Relaxed surfaces of TaVNb2Te8 (P-3m1)

Miller indices refer to the conventional cell with roughly a = 3.7 Å, c = 28.0 Å. A slab's termination, or an adsorbate's site, needn't be the most stable one. Unless it was free, the lattice is the bulk crystal's, which may come from another functional.

A (0001) slab (2 Nb, 1 Ta, 8 Te and 1 V atoms, net moment 1.9 μB), relaxed in r2SCAN with the first 6 atoms held:
12
Lattice="3.7135 0 0 1.8299 3.2313 0 0 0 39.6758" pbc="T T F"
Te 1.811 1.056 14.63
Nb 5.502 3.207 16.439
Te 3.649 2.127 18.248
Te 1.812 1.056 21.751
V 5.51 3.212 23.428
Te 3.665 2.137 25.105
Te 1.832 1.068 7.46
Ta 5.522 3.219 9.258
Te 3.669 2.139 11.045
Te 1.828 1.065 28.595
Nb 5.518 3.217 30.399
Te 3.666 2.137 32.217

A (0001) slab (2 Nb, 1 Ta, 8 Te and 1 V atoms, net moment 1.9 μB), relaxed in r2SCAN with the first 6 atoms held:
12
Lattice="3.7135 0 0 1.8299 3.2313 0 0 0 39.7695" pbc="T T F"
Te 1.851 1.079 14.307
Nb 5.541 3.23 16.116
Te 3.689 2.15 17.925
Te 1.832 1.068 21.522
Ta 5.521 3.218 23.313
Te 3.668 2.138 25.105
Te 1.828 1.066 7.425
V 5.529 3.223 9.111
Te 3.686 2.149 10.789
Te 1.809 1.055 28.678
Nb 5.5 3.206 30.483
Te 3.647 2.126 32.3
